Relaxed structures: In0.375Ga0.625As/In0.125Al0.3125Ga0.5625As on In0.25Ga0.75As(001)

Each layer is strained to the substrate's lattice, and an alloy is one quasirandom cell.

A superlattice of the two layers (Al9As48Ga28In11), relaxed in r2SCAN:
96
Lattice="8.1459 0 0 0 8.1459 0 0 0 34.5975" pbc="T T T"
Ga 0.003 4.123 0.663
Ga 4.071 4.116 0.66
In 0.003 8.107 0.729
Ga 4.07 8.099 0.683
As 2.041 4.167 2.061
As 6.106 4.166 2.054
As 2.157 8.045 2.194
As 5.99 8.047 2.187
In 2.08 2.074 3.623
In 6.066 2.075 3.619
Ga 2.076 6.063 3.622
Ga 6.071 6.063 3.616
As 8.145 6.1 4.966
As 8.145 2.027 5.146
As 4.075 5.995 5.093
As 4.075 2.14 5.274
In 0 4.111 6.668
Ga 4.074 4.109 6.682
In 0 8.091 6.674
In 4.074 8.099 6.677
As 2.139 4.091 8.179
As 6.008 4.091 8.18
As 2.038 8.137 8.297
As 6.108 8.137 8.298
Ga 2.073 2.077 9.626
Ga 6.073 2.077 9.626
Ga 2.074 6.077 9.621
Ga 6.073 6.077 9.621
As 0 6 10.929
As 0 2.154 10.975
As 4.074 2.041 11.098
As 4.074 6.105 11.053
In 0 8.123 12.426
Ga 0 4.11 12.457
Ga 4.074 4.105 12.481
Ga 4.074 8.113 12.478
As 2.032 4.16 13.866
As 6.115 4.16 13.869
As 2.117 8.057 13.936
As 6.029 8.056 13.939
In 2.047 2.053 15.406
In 6.101 2.053 15.409
Ga 2.048 6.091 15.389
Ga 6.099 6.091 15.394
As 0.003 6.113 16.807
As 4.071 6.096 16.821
As 0.002 2.034 17.002
As 4.072 2.039 17.012
Ga 0.004 4.117 18.291
Ga 4.07 4.114 18.288
Al 0.006 8.104 18.297
Ga 4.071 8.1 18.302
As 2.051 4.103 19.691
As 6.096 4.114 19.672
As 2.035 8.113 19.717
As 6.113 8.104 19.698
Ga 6.093 2.054 21.027
Al 2.058 2.052 21.063
Al 2.056 6.092 21.129
Al 6.091 6.092 21.127
As 8.13 2.123 22.393
As 4.096 2.032 22.481
As 8.144 6.013 22.467
As 4.076 6.11 22.555
Al 4.098 0.023 23.933
In 8.121 0.022 23.928
Ga 4.092 4.044 23.924
Ga 8.122 4.041 23.918
As 2.033 3.978 25.281
As 2.133 0.102 25.365
As 6.107 4.067 25.371
As 6.015 8.145 25.459
Ga 2.051 2.06 26.805
Ga 6.096 2.054 26.812
In 2.045 6.091 26.81
Ga 6.092 6.088 26.823
As 0 2.038 28.2
As 4.073 2.055 28.223
As 4.161 6.098 28.321
As 8.05 6.11 28.3
Al 8.128 0.029 29.645
Ga 8.126 4.044 29.645
Ga 4.093 0.032 29.652
Ga 4.091 4.047 29.657
As 2.033 0.019 31.035
As 2.045 4.059 31.025
As 6.115 0.037 31.074
As 6.1 4.042 31.063
Al 2.049 6.103 32.396
Al 6.096 6.104 32.411
Al 2.05 2.049 32.455
Ga 6.096 2.05 32.504
As 0.003 6.038 33.742
As 0.014 2.117 33.848
As 4.069 6.113 33.807
As 4.06 2.031 33.911
